Relaxed point defects in Ca2Al7 (R-3m)

Each is one defect in a periodic cell, named by the atoms that it adds and removes. Nearby atoms may have rearranged, and its site needn't be the most stable one. Unless it was free, the lattice is the bulk crystal's, which may come from another functional.

One Ca vacancy (Al42Ca11), relaxed in LDA:
53
Lattice="8.3288 4.8086 0 0 -9.6172 0 -2.7763 -1.6029 -13.0508" pbc="T T T"
Al -0.04 -6.389 -13.046
Al -2.731 -1.577 -13.048
Al 2.776 -1.648 -13.046
Ca 0.002 -3.205 -12.397
Ca 5.554 -3.204 -12.397
Al 0.029 -8.027 -10.866
Al 1.409 -5.617 -10.861
Al 4.145 -5.619 -10.865
Al 1.392 -0.77 -10.866
Al 4.169 -0.78 -10.861
Al 5.535 1.59 -10.865
Al -1.431 -5.582 -10.842
Al 2.78 -3.257 -10.842
Al -1.344 -0.776 -10.838
Al 0.007 -6.423 -8.728
Al 2.795 -4.829 -8.672
Al 2.77 -1.591 -8.728
Al 0.04 0.023 -8.67
Al 5.544 0.027 -8.672
Al 5.528 3.191 -8.725
Ca 0.005 -3.204 -8.575
Ca 5.557 -3.202 -8.575
Ca 2.777 1.604 -8.646
Al 0.003 -8.013 -6.527
Al -1.388 -5.613 -6.539
Al 1.386 -5.611 -6.528
Al 4.159 -5.61 -6.532
Al 2.774 -3.205 -6.539
Al -1.386 -0.8 -6.541
Al 1.391 -0.799 -6.527
Al 4.163 -0.802 -6.528
Al 5.55 1.598 -6.532
Ca -0.022 -3.198 -4.473
Ca 5.548 -3.229 -4.473
Ca 2.79 1.611 -4.455
Al -0.023 -6.42 -4.385
Al 2.758 -1.619 -4.385
Al 5.539 3.198 -4.411
Al 2.761 -4.789 -4.342
Al 0.027 0.016 -4.343
Al 5.562 -0.023 -4.342
Al 0.013 -7.984 -2.181
Al 1.352 -5.612 -2.184
Al 4.175 -5.625 -2.229
Al 2.753 -3.175 -2.177
Al 1.421 -0.806 -2.181
Al 4.145 -0.832 -2.184
Al 6.956 -0.837 -2.177
Al 5.545 1.619 -2.229
Al 6.926 3.999 -2.232
Ca 5.551 -3.329 -0.598
Ca -0.107 -3.146 -0.598
Ca 2.874 1.659 -0.597

One Al vacancy (Al41Ca12), relaxed in LDA:
53
Lattice="8.3288 4.8086 0 0 -9.6172 0 -2.7763 -1.6029 -13.0508" pbc="T T T"
Ca 0.008 -3.212 -12.411
Ca 5.551 -3.196 -12.411
Ca 2.767 1.597 -12.419
Al 4.153 -5.605 -10.882
Al -1.386 -0.8 -10.87
Al 5.552 1.59 -10.882
Al -0.008 -8.052 -10.836
Al -1.415 -5.581 -10.836
Al 1.428 -5.605 -10.833
Al 2.789 -3.244 -10.836
Al 1.351 -0.789 -10.836
Al 4.189 -0.77 -10.833
Al -0.009 -6.415 -8.72
Al 2.768 -1.609 -8.72
Al 5.537 3.197 -8.705
Al 2.876 -4.848 -8.637
Ca 0.024 -3.214 -8.576
Ca 5.557 -3.181 -8.576
Al -0.062 -0.036 -8.64
Al 5.568 0.106 -8.637
Ca 2.753 1.589 -8.582
Al 0.003 -8.009 -6.543
Al -1.385 -5.613 -6.542
Al 1.384 -5.606 -6.542
Al 2.775 -3.202 -6.542
Al 1.394 -0.801 -6.543
Al 4.166 -0.807 -6.542
Al 4.2 -5.629 -6.415
Al 5.554 1.643 -6.415
Al 6.909 3.989 -6.424
Ca 5.552 -3.275 -4.454
Ca -0.06 -3.172 -4.454
Ca 2.835 1.637 -4.464
Al -0.015 -6.41 -4.394
Al 2.77 -1.616 -4.394
Al 2.7 -4.751 -4.333
Al 5.565 -0.095 -4.333
Al 0.084 0.049 -4.344
Al 4.196 -5.637 -2.305
Al 5.546 1.644 -2.305
Al 6.901 3.984 -2.318
Al -0.008 -7.979 -2.2
Al 1.356 -5.623 -2.188
Al 2.776 -3.171 -2.181
Al 1.415 -0.826 -2.2
Al 4.137 -0.822 -2.188
Al 6.971 -0.819 -2.181
Ca -0.018 -3.196 -0.65
Ca 5.552 -3.226 -0.65
Ca 2.787 1.609 -0.655
Al 2.797 -4.822 -0.018
Al 5.551 0.025 -0.018
Al 8.297 4.791 -0.043
